Relaxed surfaces of PbGe3O6 (P-3)

Miller indices refer to the conventional cell with roughly a = 4.9 Å, c = 13.1 Å. A slab's termination, or an adsorbate's site, needn't be the most stable one. Unless it was free, the lattice is the bulk crystal's, which may come from another functional.

A (0001) slab (6 Ge, 12 O and 2 Pb atoms), relaxed in r2SCAN+rVV10:
20
Lattice="4.9112 0 0 -2.4556 4.2532 0 0 0 25.3702" pbc="T T F"
Pb 0 2.835 7.178
O 3.386 0.195 8.386
O 0.932 1.224 8.386
O 3.049 2.835 8.386
Ge 0 0 9.447
Ge 2.456 1.418 9.451
O 1.606 0.05 10.465
O 4.065 1.366 10.465
O 1.696 2.838 10.465
Ge 0 2.835 11.47
Ge 2.456 1.418 13.9
O 0.76 1.416 14.905
O -1.61 2.887 14.905
O 0.85 4.203 14.905
Ge 0 0 15.923
Ge 0 2.835 15.919
O -0.594 1.419 16.984
O 1.524 3.03 16.984
O -0.93 4.058 16.984
Pb 2.456 1.418 18.192

A (0001) slab (6 Ge, 12 O and 2 Pb atoms), relaxed in r2SCAN+rVV10:
20
Lattice="4.9112 0 0 -2.4556 4.2532 0 0 0 25.3879" pbc="T T F"
Ge 2.456 1.418 7.132
O 0.759 1.418 8.137
O -1.607 2.887 8.137
O 0.848 4.202 8.137
Ge 0 0 9.156
Ge 0 2.835 9.155
O -0.588 1.418 10.219
O 1.522 3.035 10.219
O -0.934 4.054 10.219
Pb 2.456 1.418 11.423
Pb 0 2.835 13.965
O 3.389 0.199 15.169
O 0.934 1.218 15.169
O 3.044 2.836 15.169
Ge 0 0 16.232
Ge 2.456 1.418 16.233
O 1.607 0.052 17.251
O 4.063 1.366 17.251
O 1.697 2.835 17.251
Ge 0 2.835 18.256

A (0001) slab (12 Ge, 24 O and 4 Pb atoms), relaxed in r2SCAN+rVV10 with the first 20 atoms held:
40
Lattice="4.9112 0 0 -2.4556 4.2532 0 0 0 38.7392" pbc="T T F"
Ge 2.456 1.418 13.886
O 0.756 1.416 14.899
O -1.607 2.891 14.899
O 0.852 4.2 14.899
Ge 0 0 15.914
Ge 0 2.835 15.91
O -0.59 1.418 16.969
O 1.523 3.033 16.969
O -0.932 4.056 16.969
Pb 2.456 1.418 18.16
Pb 0 2.835 20.579
O 3.388 0.198 21.771
O 0.933 1.22 21.771
O 3.046 2.835 21.771
Ge 0 0 22.825
Ge 2.456 1.418 22.829
O 1.604 0.053 23.84
O 4.063 1.362 23.84
O 1.7 2.837 23.84
Ge 0 2.835 24.854
Pb 0 2.835 7.178
O 3.386 0.195 8.386
O 0.932 1.224 8.386
O 3.049 2.835 8.386
Ge 0 0 9.447
Ge 2.456 1.418 9.451
O 1.606 0.05 10.465
O 4.065 1.366 10.465
O 1.696 2.838 10.465
Ge 0 2.835 11.47
Ge 2.456 1.418 27.269
O 0.76 1.416 28.274
O -1.61 2.887 28.274
O 0.85 4.203 28.274
Ge 0 0 29.292
Ge 0 2.835 29.288
O -0.594 1.419 30.353
O 1.524 3.03 30.353
O -0.93 4.058 30.353
Pb 2.456 1.418 31.561
